Relaxed structures: Fm-3m SrCl2(111) on Pbca PdSe2(001)

5 cells of SrCl2(111) on 3 of PdSe2(001), with [1-21] along [110]; the film is strained by +0.9% and −3.4% in the plane and +1.8% along its normal. The learned potential PET-MAD placed the film on the substrate, for up to three pairs of terminations. DFT then relaxed up to 6 Å on each side of the interface, with the rest of the substrate held and the rest of the film rigid, and the same atoms of each slab alone.

The interface (50 Cl, 36 Pd, 72 Se and 25 Sr atoms), relaxed in r2SCAN+rVV10:
183
Lattice="5.7768 5.9009 0 -11.5535 5.9009 0 0 0 56" pbc="T T F"
Se -2.249 2.279 7.098
Se -6.409 5.23 7.098
Se -0.633 5.23 7.098
Se -8.025 8.18 7.098
Se -2.249 8.18 7.098
Se -6.409 11.131 7.098
Pd -5.799 2.988 7.888
Pd -0.022 2.988 7.888
Pd -8.638 5.936 7.883
Pd -2.861 5.937 7.883
Pd 2.916 5.936 7.883
Pd -5.799 8.889 7.888
Se 0.643 0.716 8.542
Se -3.524 3.667 8.543
Se 2.252 3.667 8.543
Se -5.134 6.617 8.542
Se 0.643 6.617 8.542
Se -3.524 9.568 8.543
Se -6.419 3.641 10.91
Se -0.642 3.641 10.91
Se -8.023 6.592 10.909
Se -2.246 6.592 10.909
Se 3.531 6.592 10.909
Se -6.419 9.542 10.91
Pd 0 0 11.614
Pd -2.888 2.95 11.614
Pd 2.888 2.95 11.614
Pd -5.777 5.901 11.614
Pd 0 5.901 11.614
Pd -2.888 8.851 11.614
Se 0.646 2.25 12.336
Se -9.311 5.2 12.336
Se -3.534 5.2 12.336
Se 2.242 5.2 12.336
Se -5.131 8.151 12.336
Se 0.646 8.151 12.336
Se -2.242 2.25 14.764
Se -6.423 5.2 14.764
Se -0.646 5.2 14.764
Se -8.019 8.151 14.764
Se -2.242 8.151 14.764
Se -6.423 11.101 14.764
Pd -5.777 2.95 15.486
Pd 0 2.95 15.486
Pd -8.665 5.901 15.486
Pd -2.888 5.901 15.486
Pd 2.888 5.901 15.486
Pd -5.777 8.851 15.486
Se 0.646 0.701 16.208
Se -3.534 3.651 16.208
Se 2.242 3.651 16.208
Se -5.131 6.601 16.208
Se 0.646 6.601 16.208
Se -3.534 9.552 16.208
Se -6.423 3.651 18.637
Se -0.646 3.651 18.637
Se -8.019 6.601 18.637
Se -2.242 6.601 18.637
Se 3.534 6.601 18.637
Se -6.423 9.552 18.637
Pd 0 0 19.359
Pd -2.888 2.95 19.359
Pd 2.888 2.95 19.359
Pd -5.777 5.901 19.359
Pd 0 5.901 19.359
Pd -2.888 8.851 19.359
Se 0.646 2.25 20.081
Se -9.311 5.2 20.081
Se -3.534 5.2 20.081
Se 2.242 5.2 20.081
Se -5.131 8.151 20.081
Se 0.646 8.151 20.081
Se -2.242 2.25 22.509
Se -6.423 5.2 22.509
Se -0.646 5.2 22.509
Se -8.019 8.151 22.509
Se -2.242 8.151 22.509
Se -6.423 11.101 22.509
Pd -5.777 2.95 23.231
Pd 0 2.95 23.231
Pd -8.665 5.901 23.231
Pd -2.888 5.901 23.231
Pd 2.888 5.901 23.231
Pd -5.777 8.851 23.231
Se 0.648 0.7 23.945
Se 2.243 3.649 23.947
Se -3.533 3.651 23.946
Se -5.131 6.601 23.946
Se 0.645 6.6 23.945
Se -3.535 9.552 23.945
Se -6.428 3.725 26.31
Se -2.252 6.631 26.322
Se 3.538 6.642 26.287
Se -6.428 9.567 26.337
Se -0.637 3.676 26.365
Se -7.995 6.65 26.381
Pd 0.021 0.027 26.944
Pd -2.901 2.99 26.996
Pd 2.878 3.003 27.047
Pd 0.015 5.945 26.972
Pd -2.892 8.901 26.99
Pd -5.749 5.948 27.088
Se -9.329 5.221 27.749
Se 0.627 8.175 27.7
Se 0.664 2.236 27.753
Se -3.498 5.228 27.808
Se 2.253 5.273 27.767
Se -5.109 8.206 27.798
Cl 5.253 5.657 30.301
Cl -7.445 6.871 30.337
Cl -2.743 8.062 30.323
Cl 0.581 4.537 30.441
Cl -3.932 3.32 30.572
Sr 1.408 1.737 31.448
Sr -5.512 8.837 31.404
Sr -6.667 4.136 31.489
Sr -2.047 5.336 31.496
Sr 2.595 6.443 31.493
Cl -1.238 2.522 32.509
Cl 3.354 3.721 32.465
Cl -9.367 4.915 32.465
Cl -4.738 6.151 32.474
Cl -0.119 7.292 32.524
Cl 1.415 1.68 34.471
Cl -6.689 4.065 34.472
Cl -2.075 5.22 34.478
Cl 2.556 6.396 34.481
Cl -5.535 8.779 34.462
Sr -1.29 2.486 35.514
Sr 3.331 3.666 35.514
Sr -9.378 4.846 35.514
Sr -4.756 6.026 35.514
Sr -0.135 7.206 35.514
Cl -3.98 3.293 36.556
Cl 0.642 4.473 36.556
Cl 5.263 5.653 36.556
Cl -7.446 6.833 36.556
Cl -2.824 8.014 36.556
Cl -1.297 2.464 38.565
Cl 3.325 3.644 38.565
Cl -9.384 4.824 38.565
Cl -4.763 6.005 38.565
Cl -0.141 7.185 38.565
Sr -3.986 3.272 39.607
Sr 0.636 4.452 39.607
Sr 5.257 5.633 39.607
Sr -7.452 6.813 39.607
Sr -2.831 7.993 39.607
Cl 1.412 1.719 40.65
Cl -6.676 4.08 40.65
Cl -2.054 5.26 40.65
Cl 2.567 6.44 40.65
Cl -5.52 8.8 40.65
Cl -3.993 3.251 42.658
Cl 0.629 4.431 42.658
Cl 5.25 5.611 42.658
Cl -7.459 6.791 42.658
Cl -2.837 7.972 42.658
Sr 1.406 1.699 43.701
Sr -6.682 4.059 43.701
Sr -2.06 5.239 43.701
Sr 2.561 6.419 43.701
Sr -5.526 8.78 43.701
Cl -1.286 2.495 44.74
Cl 3.335 3.676 44.74
Cl -9.374 4.856 44.74
Cl -4.752 6.036 44.74
Cl -0.131 7.216 44.74
Cl 1.38 1.634 46.73
Cl -6.708 3.995 46.73
Cl -2.086 5.175 46.73
Cl 2.535 6.355 46.73
Cl -5.552 8.716 46.73
Sr -1.31 2.434 47.769
Sr 3.311 3.615 47.769
Sr -4.776 5.975 47.769
Sr -0.155 7.155 47.769
Sr -3.621 10.696 47.769
Cl -3.999 3.224 48.917
Cl 0.622 4.404 48.917
Cl 5.243 5.584 48.917
Cl -7.466 6.764 48.917
Cl -2.844 7.945 48.917

The strained slab of Fm-3m SrCl2(111) alone (50 Cl and 25 Sr atoms), relaxed in r2SCAN+rVV10:
75
Lattice="5.7768 5.9009 0 -11.5535 5.9009 0 0 0 32" pbc="T T F"
Cl -3.969 3.321 6.7
Cl 0.65 4.51 6.697
Cl 5.268 5.694 6.699
Cl -7.437 6.867 6.7
Cl -2.822 8.058 6.693
Sr 1.421 1.754 7.843
Sr -6.669 4.114 7.838
Sr -2.042 5.29 7.844
Sr 2.575 6.476 7.837
Sr -5.508 8.832 7.84
Cl -1.267 2.561 8.88
Cl 3.356 3.739 8.878
Cl -9.355 4.923 8.88
Cl -4.729 6.099 8.875
Cl -0.117 7.281 8.879
Cl 1.401 1.693 10.867
Cl -6.686 4.054 10.864
Cl -2.067 5.229 10.868
Cl 2.554 6.41 10.863
Cl -5.531 8.77 10.864
Sr -1.29 2.487 11.904
Sr 3.331 3.667 11.904
Sr -9.378 4.847 11.904
Sr -4.757 6.027 11.904
Sr -0.135 7.207 11.904
Cl -3.98 3.294 12.946
Cl 0.641 4.474 12.946
Cl 5.263 5.654 12.946
Cl -7.446 6.835 12.946
Cl -2.825 8.015 12.946
Cl -1.297 2.465 14.955
Cl 3.324 3.645 14.955
Cl -9.385 4.826 14.955
Cl -4.763 6.006 14.955
Cl -0.142 7.186 14.955
Sr -3.986 3.273 15.998
Sr 0.635 4.454 15.998
Sr 5.256 5.634 15.998
Sr -7.452 6.814 15.998
Sr -2.831 7.994 15.998
Cl 1.412 1.721 17.04
Cl -6.676 4.081 17.04
Cl -2.054 5.261 17.04
Cl 2.567 6.441 17.04
Cl -5.521 8.802 17.04
Cl -3.993 3.252 19.049
Cl 0.628 4.432 19.049
Cl 5.25 5.612 19.049
Cl -7.459 6.793 19.049
Cl -2.838 7.973 19.049
Sr 1.405 1.7 20.091
Sr -6.682 4.06 20.091
Sr -2.061 5.24 20.091
Sr 2.561 6.421 20.091
Sr -5.527 8.781 20.091
Cl -1.287 2.497 21.13
Cl 3.335 3.677 21.13
Cl -9.374 4.857 21.13
Cl -4.753 6.037 21.13
Cl -0.131 7.217 21.13
Cl 1.379 1.636 23.121
Cl -6.708 3.996 23.121
Cl -2.087 5.176 23.121
Cl 2.535 6.356 23.121
Cl -5.553 8.717 23.121
Sr -1.311 2.436 24.159
Sr 3.311 3.616 24.159
Sr -4.777 5.976 24.159
Sr -0.155 7.156 24.159
Sr -3.621 10.697 24.159
Cl -4 3.225 25.307
Cl 0.622 4.405 25.307
Cl 5.243 5.585 25.307
Cl -7.466 6.766 25.307
Cl -2.845 7.946 25.307
